Relaxed structures: Pm-3m Sc3InN(100) on Pmc21 ScAlN2(010) [wurtzite (10-10)]

5 cells of Sc3InN(100) on 6 of ScAlN2(010), with [02-1] along [001]; the film is strained by +0.1% and −0.9% in the plane and +0.5% along its normal. The learned potential PET-MAD placed the film on the substrate, for up to three pairs of terminations. DFT then relaxed up to 6 Å on each side of the interface, with the rest of the substrate held and the rest of the film rigid, and the same atoms of each slab alone.

The interface (48 Al, 15 In, 111 N and 93 Sc atoms), relaxed in r2SCAN+rVV10:
267
Lattice="0 9.8678 0 -9.9652 0 0 0 0 48" pbc="T T F"
N -6.65 2.862 6.529
N -3.328 2.862 6.529
N -0.006 2.862 6.529
Sc -6.649 4.903 6.503
Sc -3.328 4.903 6.503
Sc -0.006 4.903 6.503
N -6.65 7.796 6.529
N -3.328 7.796 6.529
N -0.006 7.796 6.529
Sc -6.649 9.837 6.503
Sc -3.328 9.837 6.503
Sc -0.006 9.837 6.503
Al -8.311 2.433 7.366
Al -4.989 2.433 7.366
Al -1.668 2.433 7.366
Al -8.311 7.367 7.366
Al -4.989 7.367 7.366
Al -1.668 7.367 7.366
N -8.311 0.511 7.51
N -4.989 0.511 7.51
N -1.667 0.511 7.51
N -8.311 5.445 7.51
N -4.989 5.445 7.51
N -1.667 5.445 7.51
N -8.31 2.97 9.18
N -4.988 2.97 9.18
N -1.666 2.97 9.18
N -8.31 7.904 9.18
N -4.988 7.904 9.18
N -1.666 7.904 9.18
Al -8.309 4.844 9.3
Al -4.988 4.844 9.3
Al -1.666 4.844 9.3
Al -8.309 9.778 9.3
Al -4.988 9.778 9.3
Al -1.666 9.778 9.3
N -6.648 0.309 10.205
N -3.326 0.309 10.205
N -0.005 0.309 10.205
N -6.648 5.243 10.205
N -3.326 5.243 10.205
N -0.005 5.243 10.205
Sc -6.647 2.473 10.252
Sc -3.325 2.473 10.252
Sc -0.004 2.473 10.252
Sc -6.647 7.407 10.252
Sc -3.325 7.407 10.252
Sc -0.004 7.407 10.252
Sc -6.644 0.003 12.321
Sc -3.322 0.003 12.321
Sc 0 0.003 12.321
Sc -6.644 4.937 12.321
Sc -3.322 4.937 12.321
Sc 0 4.937 12.321
N -6.644 2.775 12.369
N -3.322 2.775 12.369
N 0 2.775 12.369
N -6.644 7.709 12.369
N -3.322 7.709 12.369
N 0 7.709 12.369
Al -8.304 2.375 13.296
Al -4.983 2.375 13.296
Al -1.661 2.375 13.296
Al -8.304 7.309 13.296
Al -4.983 7.309 13.296
Al -1.661 7.309 13.296
N -8.304 0.497 13.415
N -4.983 0.497 13.415
N -1.661 0.497 13.415
N -8.304 5.431 13.415
N -4.983 5.431 13.415
N -1.661 5.431 13.415
N -8.304 2.964 15.067
N -4.983 2.964 15.067
N -1.661 2.964 15.067
N -8.304 7.898 15.067
N -4.983 7.898 15.067
N -1.661 7.898 15.067
Al -8.304 4.842 15.186
Al -4.983 4.842 15.186
Al -1.661 4.842 15.186
Al -8.304 9.776 15.186
Al -4.983 9.776 15.186
Al -1.661 9.776 15.186
N -6.644 0.308 16.114
N -3.322 0.308 16.114
N 0 0.308 16.114
N -6.644 5.242 16.114
N -3.322 5.242 16.114
N 0 5.242 16.114
Sc -6.644 2.47 16.161
Sc -3.322 2.47 16.161
Sc 0 2.47 16.161
Sc -6.644 7.404 16.161
Sc -3.322 7.404 16.161
Sc 0 7.404 16.161
Sc -6.644 0.003 18.237
Sc -3.322 0.003 18.237
Sc 0 0.003 18.237
Sc -6.644 4.937 18.237
Sc -3.322 4.937 18.237
Sc 0 4.937 18.237
N -6.644 2.775 18.285
N -3.322 2.775 18.285
N 0 2.775 18.285
N -6.644 7.709 18.285
N -3.322 7.709 18.285
N 0 7.709 18.285
Al -8.304 2.375 19.212
Al -4.983 2.375 19.212
Al -1.661 2.375 19.212
Al -8.304 7.309 19.212
Al -4.983 7.309 19.212
Al -1.661 7.309 19.212
N -8.304 0.497 19.331
N -4.983 0.497 19.331
N -1.661 0.497 19.331
N -8.304 5.431 19.331
N -4.983 5.431 19.331
N -1.661 5.431 19.331
N -8.304 2.964 20.983
N -4.983 2.964 20.983
N -1.661 2.964 20.983
N -8.304 7.898 20.983
N -4.983 7.898 20.983
N -1.661 7.898 20.983
Al -8.304 4.842 21.102
Al -4.983 4.842 21.102
Al -1.661 4.842 21.102
Al -8.304 9.776 21.102
Al -4.983 9.776 21.102
Al -1.661 9.776 21.102
N -6.644 0.308 22.029
N -3.322 0.308 22.029
N 0 0.308 22.029
N -6.644 5.242 22.029
N -3.322 5.242 22.029
N 0 5.242 22.029
Sc -6.644 2.47 22.077
Sc -3.322 2.47 22.077
Sc 0 2.47 22.077
Sc -6.644 7.404 22.077
Sc -3.322 7.404 22.077
Sc 0 7.404 22.077
Sc -6.662 4.95 24.143
Sc -3.321 0.009 24.15
Sc 0 0.003 24.156
N -6.691 2.792 24.165
N -3.338 2.768 24.205
N -0.009 2.782 24.182
Sc -3.306 4.935 24.155
Sc 0.001 4.937 24.153
N -9.957 7.709 24.185
N -6.638 7.7 24.199
N -3.284 7.719 24.166
Sc -6.659 9.86 24.154
Al -5.05 2.345 25.055
Al -8.329 2.408 25.143
Al -1.647 2.362 25.104
Al -8.315 7.286 25.102
Al -4.923 7.341 25.088
Al -1.649 7.32 25.128
N -8.312 0.531 25.243
N -4.996 0.473 25.24
N -4.985 5.462 25.196
N -1.663 0.479 25.258
N -8.317 5.402 25.291
N -1.641 5.441 25.257
N -5.197 2.97 26.777
N -1.592 3.001 26.841
N -8.293 7.907 26.833
Al -5.085 4.825 26.928
N -4.782 7.916 26.858
N -1.677 7.856 26.911
N -8.382 2.971 26.953
Al -1.565 4.859 27.035
Al -8.288 9.776 26.997
Al -8.34 4.864 27.109
Al -1.735 9.743 27.054
Al -4.91 9.806 27.077
Sc -3.442 2.696 27.717
Sc -6.51 7.449 27.761
N -0.012 0.196 27.949
N -3.297 0.546 27.941
N -3.372 4.984 27.91
N -6.648 0.2 27.967
Sc -0.11 2.314 28.013
Sc -6.749 2.437 28.02
N -6.625 5.35 27.998
Sc -3.243 7.154 28.039
Sc -9.903 7.621 28.009
N -9.953 5.363 28.173
Sc -5.086 5.092 29.875
Sc -3.081 0.885 30.035
Sc -6.962 9.335 30.049
Sc -0.047 0.122 30.137
Sc -2.139 4.165 30.139
Sc -8.011 5.993 30.055
N -0.967 2.22 30.221
N -9.088 7.966 30.253
N -6.995 3.993 30.481
N -3.093 6.168 30.457
N -5.017 0.163 30.623
Sc -1.129 7.039 30.647
Sc -5.869 2.176 30.743
Sc -8.926 3.102 30.667
Sc -4.186 8.01 30.689
Sc -1.105 2.102 32.56
In -0.05 5.082 32.631
Sc -8.959 8.059 32.555
Sc -5.022 0.146 32.718
In -8.041 1.096 32.67
In -3.961 3.134 32.675
Sc -6.955 4.202 32.659
Sc -3.12 5.982 32.651
In -6.097 7.039 32.659
In -2.017 9.064 32.663
N -5.031 0.15 34.87
Sc -0.046 0.151 34.871
Sc -3.038 1.138 34.871
Sc -6.025 2.124 34.871
N -1.044 2.123 34.87
Sc -9.017 3.111 34.871
N -7.024 4.097 34.87
Sc -2.039 4.098 34.871
Sc -5.031 5.085 34.871
Sc -8.018 6.071 34.871
N -3.038 6.07 34.87
Sc -1.045 7.059 34.871
N -9.017 8.044 34.87
Sc -4.032 8.045 34.871
Sc -7.024 9.032 34.871
Sc -5.028 0.151 37.098
In -8.017 1.136 37.062
Sc -1.042 2.125 37.098
In -4.031 3.109 37.062
Sc -7.021 4.098 37.098
In -0.045 5.083 37.062
Sc -3.035 6.072 37.098
In -6.024 7.056 37.062
Sc -9.014 8.046 37.098
In -2.038 9.03 37.062
N -5.03 0.147 39.314
Sc -0.044 0.149 39.329
Sc -3.037 1.135 39.331
Sc -6.023 2.123 39.329
N -1.044 2.12 39.314
Sc -9.016 3.108 39.331
N -7.023 4.094 39.314
Sc -2.037 4.096 39.329
Sc -5.03 5.082 39.331
Sc -8.016 6.07 39.329
N -3.037 6.067 39.314
Sc -1.044 7.055 39.331
N -9.016 8.041 39.314
Sc -4.03 8.043 39.329
Sc -7.023 9.029 39.331
In -8.018 1.135 41.421
In -4.032 3.108 41.421
In -0.046 5.082 41.421
In -6.025 7.056 41.421
In -2.039 9.029 41.421
Sc -5.03 0.15 41.504
Sc -1.044 2.124 41.504
Sc -7.023 4.098 41.504
Sc -3.037 6.071 41.504
Sc -9.016 8.045 41.504

The strained slab of Pm-3m Sc3InN(100) alone (15 In, 15 N and 45 Sc atoms), relaxed in r2SCAN+rVV10:
75
Lattice="0 9.8678 0 -9.9652 0 0 0 0 25.6" pbc="T T F"
Sc -0.055 0.148 7.216
Sc -3.042 1.133 7.227
Sc -6.036 2.122 7.217
Sc -9.022 3.107 7.228
Sc -2.05 4.095 7.216
Sc -5.035 5.081 7.228
Sc -8.029 6.069 7.216
Sc -1.048 7.053 7.227
Sc -4.042 8.042 7.217
Sc -7.026 9.027 7.226
N -5.037 0.144 7.333
N -1.05 2.118 7.333
N -7.029 4.091 7.334
N -3.042 6.065 7.333
N -9.021 8.038 7.333
Sc -5.034 0.152 9.522
In -8.021 1.136 9.495
Sc -1.047 2.125 9.522
In -4.035 3.11 9.495
Sc -7.027 4.099 9.523
In -0.048 5.083 9.495
Sc -3.042 6.072 9.523
In -6.028 7.057 9.495
Sc -9.021 8.046 9.523
In -2.041 9.03 9.495
N -5.035 0.151 11.751
Sc -0.05 0.151 11.751
Sc -3.042 1.139 11.752
Sc -6.029 2.125 11.751
N -1.049 2.124 11.751
Sc -9.021 3.112 11.752
N -7.028 4.098 11.751
Sc -2.043 4.099 11.751
Sc -5.035 5.086 11.752
Sc -8.022 6.072 11.751
N -3.042 6.071 11.751
Sc -1.049 7.059 11.752
N -9.021 8.045 11.751
Sc -4.036 8.046 11.751
Sc -7.029 9.033 11.752
In -8.021 1.137 13.943
In -4.035 3.11 13.943
In -0.049 5.084 13.943
In -6.028 7.057 13.943
In -2.042 9.031 13.943
Sc -5.033 0.152 13.979
Sc -1.046 2.126 13.979
Sc -7.026 4.099 13.979
Sc -3.039 6.073 13.979
Sc -9.019 8.046 13.979
N -5.034 0.148 16.194
Sc -0.048 0.15 16.21
Sc -3.041 1.135 16.212
Sc -6.027 2.123 16.21
N -1.048 2.121 16.194
Sc -9.02 3.109 16.212
N -7.027 4.095 16.194
Sc -2.041 4.097 16.21
Sc -5.034 5.083 16.212
Sc -8.02 6.071 16.21
N -3.041 6.068 16.194
Sc -1.048 7.056 16.212
N -9.02 8.042 16.194
Sc -4.034 8.044 16.21
Sc -7.027 9.03 16.212
In -8.022 1.136 18.301
In -4.036 3.109 18.301
In -0.05 5.083 18.301
In -6.029 7.056 18.301
In -2.043 9.03 18.301
Sc -5.034 0.151 18.384
Sc -1.048 2.125 18.384
Sc -7.027 4.098 18.384
Sc -3.041 6.072 18.384
Sc -9.02 8.046 18.384

The interface (48 Al, 15 In, 111 N and 93 Sc atoms), relaxed in r2SCAN+rVV10:
267
Lattice="0 9.8678 0 -9.9652 0 0 0 0 50.4" pbc="T T F"
N -6.65 2.862 7.706
N -3.328 2.862 7.706
N -0.006 2.862 7.706
Sc -6.649 4.903 7.681
Sc -3.328 4.903 7.681
Sc -0.006 4.903 7.681
N -6.65 7.796 7.706
N -3.328 7.796 7.706
N -0.006 7.796 7.706
Sc -6.649 9.837 7.681
Sc -3.328 9.837 7.681
Sc -0.006 9.837 7.681
Al -8.311 2.433 8.543
Al -4.989 2.433 8.543
Al -1.668 2.433 8.543
Al -8.311 7.367 8.543
Al -4.989 7.367 8.543
Al -1.668 7.367 8.543
N -8.311 0.511 8.688
N -4.989 0.511 8.688
N -1.667 0.511 8.688
N -8.311 5.445 8.688
N -4.989 5.445 8.688
N -1.667 5.445 8.688
N -8.31 2.97 10.357
N -4.988 2.97 10.357
N -1.666 2.97 10.357
N -8.31 7.904 10.357
N -4.988 7.904 10.357
N -1.666 7.904 10.357
Al -8.309 4.844 10.477
Al -4.988 4.844 10.477
Al -1.666 4.844 10.477
Al -8.309 9.778 10.477
Al -4.988 9.778 10.477
Al -1.666 9.778 10.477
N -6.648 0.309 11.382
N -3.326 0.309 11.382
N -0.005 0.309 11.382
Sc -6.647 2.473 11.429
Sc -3.325 2.473 11.429
Sc -0.004 2.473 11.429
N -6.648 5.243 11.382
N -3.326 5.243 11.382
N -0.005 5.243 11.382
Sc -6.647 7.407 11.429
Sc -3.325 7.407 11.429
Sc -0.004 7.407 11.429
Sc -6.644 0.003 13.498
Sc -3.322 0.003 13.498
Sc 0 0.003 13.498
N -6.644 2.775 13.546
N -3.322 2.775 13.546
N 0 2.775 13.546
Sc -6.644 4.937 13.498
Sc -3.322 4.937 13.498
Sc 0 4.937 13.498
N -6.644 7.709 13.546
N -3.322 7.709 13.546
N 0 7.709 13.546
Al -8.304 2.375 14.474
Al -4.983 2.375 14.474
Al -1.661 2.375 14.474
Al -8.304 7.309 14.474
Al -4.983 7.309 14.474
Al -1.661 7.309 14.474
N -8.304 0.497 14.592
N -4.983 0.497 14.592
N -1.661 0.497 14.592
N -8.304 5.431 14.592
N -4.983 5.431 14.592
N -1.661 5.431 14.592
N -8.304 2.964 16.245
N -4.983 2.964 16.245
N -1.661 2.964 16.245
N -8.304 7.898 16.245
N -4.983 7.898 16.245
N -1.661 7.898 16.245
Al -8.304 4.842 16.364
Al -4.983 4.842 16.364
Al -1.661 4.842 16.364
Al -8.304 9.776 16.364
Al -4.983 9.776 16.364
Al -1.661 9.776 16.364
N -6.644 0.308 17.291
N -3.322 0.308 17.291
N 0 0.308 17.291
Sc -6.644 2.47 17.339
Sc -3.322 2.47 17.339
Sc 0 2.47 17.339
N -6.644 5.242 17.291
N -3.322 5.242 17.291
N 0 5.242 17.291
Sc -6.644 7.404 17.339
Sc -3.322 7.404 17.339
Sc 0 7.404 17.339
Sc -6.644 0.003 19.414
Sc -3.322 0.003 19.414
Sc 0 0.003 19.414
Sc -6.644 4.937 19.414
Sc -3.322 4.937 19.414
Sc 0 4.937 19.414
N -6.644 2.775 19.462
N -3.322 2.775 19.462
N 0 2.775 19.462
N -6.644 7.709 19.462
N -3.322 7.709 19.462
N 0 7.709 19.462
Al -8.304 2.375 20.389
Al -4.983 2.375 20.389
Al -1.661 2.375 20.389
Al -8.304 7.309 20.389
Al -4.983 7.309 20.389
Al -1.661 7.309 20.389
N -8.304 0.497 20.508
N -4.983 0.497 20.508
N -1.661 0.497 20.508
N -8.304 5.431 20.508
N -4.983 5.431 20.508
N -1.661 5.431 20.508
N -8.304 2.964 22.16
N -4.983 2.964 22.16
N -1.661 2.964 22.16
N -8.304 7.898 22.16
N -4.983 7.898 22.16
N -1.661 7.898 22.16
Al -8.304 4.842 22.279
Al -4.983 4.842 22.279
Al -1.661 4.842 22.279
Al -8.304 9.776 22.279
Al -4.983 9.776 22.279
Al -1.661 9.776 22.279
N -6.644 0.308 23.206
N -3.322 0.308 23.206
N 0 0.308 23.206
N -6.644 5.242 23.206
N -3.322 5.242 23.206
N 0 5.242 23.206
Sc -6.644 2.47 23.254
Sc -3.322 2.47 23.254
Sc 0 2.47 23.254
Sc -6.644 7.404 23.254
Sc -3.322 7.404 23.254
Sc 0 7.404 23.254
Sc -9.937 0.023 25.335
Sc -6.626 0.003 25.331
Sc -6.664 4.927 25.33
Sc -3.329 4.941 25.336
Sc -0.022 4.931 25.337
N -3.324 7.696 25.341
Sc -3.317 9.862 25.305
N -9.952 2.788 25.374
N -6.65 2.783 25.378
N -3.327 2.79 25.363
N -9.962 7.709 25.357
N -6.646 7.694 25.357
Al -4.984 2.355 26.266
Al -1.656 2.407 26.282
Al -8.307 7.259 26.252
Al -4.977 7.303 26.267
Al -1.665 7.298 26.256
N -8.261 0.55 26.416
N -4.959 0.474 26.429
N -1.663 0.531 26.356
Al -8.311 2.428 26.355
N -5.001 5.423 26.412
N -8.335 5.374 26.453
N -1.675 5.427 26.46
N -5.041 2.917 28.027
N -8.254 7.905 27.968
N -4.915 7.887 28.035
N -1.727 7.946 27.979
N -1.607 2.993 28.055
Al -1.721 9.812 28.119
N -8.365 2.952 28.213
Al -5.082 4.794 28.177
Al -8.206 9.763 28.154
Al -4.861 9.767 28.234
Al -8.396 4.88 28.308
Al -1.616 4.862 28.277
N -9.953 0.176 28.952
Sc -3.303 7.224 29.036
Sc -6.628 7.336 29.03
Sc -9.961 7.784 29.016
Sc -6.596 2.3 29.143
Sc -3.325 2.641 29.123
N -6.689 5.283 29.086
N -6.556 0.135 29.175
N -3.216 0.471 29.16
Sc -0.073 2.244 29.193
N -3.434 5.086 29.174
N -0.061 5.568 29.216
Sc -2.567 0.557 31.262
Sc -4.122 4.846 31.34
Sc -0.342 6.041 31.273
Sc -6.284 9.28 31.257
In -9.353 9.788 31.527
In -7.18 5.659 31.558
In -1.4 3.449 31.718
In -5.255 2.032 31.772
Sc -8.289 2.851 31.768
In -3.324 7.673 31.797
Sc -8.3 7.709 33.49
Sc -5.318 6.745 33.686
N -0.306 6.668 33.699
Sc -1.307 8.636 33.656
N -6.322 8.72 33.694
N -2.34 0.739 33.791
Sc -7.313 0.799 33.78
Sc -0.358 1.683 33.784
Sc -3.309 2.746 33.803
Sc -6.265 3.838 33.816
Sc -9.272 4.734 33.804
N -4.279 4.764 33.798
Sc -2.3 5.67 33.763
Sc -4.324 9.692 33.764
N -8.299 2.757 33.851
Sc -2.323 0.741 35.988
In -5.306 1.782 36.024
Sc -8.297 2.755 36.013
In -1.317 3.728 36.022
Sc -4.296 4.763 35.992
In -7.301 5.754 35.991
Sc -0.317 6.721 35.961
In -3.312 7.689 36.004
Sc -6.314 8.673 35.96
In -9.288 9.639 35.988
Sc -7.297 0.784 38.217
N -2.316 0.783 38.217
Sc -0.324 1.771 38.218
N -8.295 2.756 38.217
Sc -3.311 2.757 38.217
Sc -6.303 3.745 38.218
Sc -9.29 4.731 38.217
N -4.309 4.73 38.217
Sc -2.317 5.718 38.218
Sc -5.304 6.705 38.217
N -0.323 6.704 38.217
Sc -8.296 7.692 38.218
N -6.302 8.677 38.217
Sc -1.318 8.678 38.217
Sc -4.31 9.665 38.218
Sc -2.315 0.784 40.445
Sc -8.294 2.758 40.445
Sc -4.308 4.731 40.445
Sc -0.322 6.705 40.445
Sc -6.301 8.679 40.445
In -5.301 1.769 40.471
In -1.315 3.743 40.471
In -7.294 5.716 40.471
In -3.308 7.69 40.471
In -9.287 9.663 40.471
N -2.316 0.778 42.633
N -8.295 2.752 42.633
N -4.309 4.725 42.633
N -0.323 6.699 42.633
N -6.302 8.672 42.633
Sc -7.302 0.78 42.749
Sc -0.325 1.765 42.743
Sc -3.316 2.754 42.749
Sc -6.304 3.739 42.743
Sc -9.295 4.728 42.749
Sc -2.318 5.712 42.743
Sc -5.309 6.701 42.749
Sc -8.297 7.686 42.743
Sc -1.323 8.675 42.749
Sc -4.311 9.659 42.743

The strained slab of Pm-3m Sc3InN(100) alone (15 In, 15 N and 45 Sc atoms), relaxed in r2SCAN+rVV10:
75
Lattice="0 9.8678 0 -9.9652 0 0 0 0 25.6" pbc="T T F"
Sc -2.314 0.766 7.181
Sc -8.293 2.739 7.181
Sc -4.308 4.713 7.181
Sc -0.321 6.686 7.181
Sc -6.3 8.66 7.181
In -5.303 1.753 7.288
In -1.318 3.726 7.288
In -7.297 5.7 7.288
In -3.311 7.673 7.288
In -9.289 9.647 7.288
Sc -7.297 0.766 9.374
N -2.314 0.766 9.395
Sc -0.321 1.753 9.376
N -8.293 2.74 9.395
Sc -3.311 2.74 9.375
Sc -6.3 3.726 9.377
Sc -9.29 4.713 9.375
N -4.307 4.713 9.395
Sc -2.314 5.7 9.376
Sc -5.304 6.687 9.374
N -0.321 6.687 9.395
Sc -8.293 7.674 9.377
N -6.3 8.66 9.395
Sc -1.318 8.66 9.374
Sc -4.307 9.647 9.376
Sc -2.314 0.766 11.617
In -5.304 1.753 11.637
Sc -8.293 2.74 11.617
In -1.318 3.727 11.637
Sc -4.307 4.713 11.617
In -7.297 5.7 11.637
Sc -0.321 6.687 11.617
In -3.311 7.674 11.637
Sc -6.301 8.66 11.617
In -9.29 9.647 11.637
Sc -7.296 0.767 13.85
N -2.315 0.766 13.85
N -8.294 2.74 13.85
Sc -3.309 2.74 13.85
Sc -9.289 4.714 13.85
N -4.308 4.713 13.85
Sc -5.303 6.688 13.85
N -0.322 6.687 13.85
N -6.301 8.66 13.85
Sc -1.317 8.661 13.85
Sc -0.323 1.754 13.851
Sc -6.302 3.728 13.851
Sc -2.316 5.701 13.851
Sc -8.295 7.675 13.851
Sc -4.309 9.648 13.851
Sc -2.313 0.767 16.078
In -5.3 1.752 16.104
Sc -8.293 2.741 16.078
In -1.314 3.725 16.104
Sc -4.306 4.715 16.078
In -7.293 5.699 16.104
Sc -0.32 6.688 16.078
In -3.307 7.673 16.104
Sc -6.3 8.662 16.078
In -9.286 9.646 16.104
N -2.315 0.761 18.266
N -8.294 2.735 18.266
N -4.308 4.708 18.266
N -0.322 6.682 18.266
N -6.301 8.655 18.266
Sc -7.301 0.763 18.382
Sc -0.323 1.748 18.376
Sc -3.315 2.737 18.382
Sc -6.302 3.721 18.376
Sc -9.294 4.71 18.382
Sc -2.316 5.695 18.376
Sc -5.308 6.684 18.382
Sc -8.295 7.669 18.376
Sc -1.322 8.658 18.382
Sc -4.309 9.642 18.376
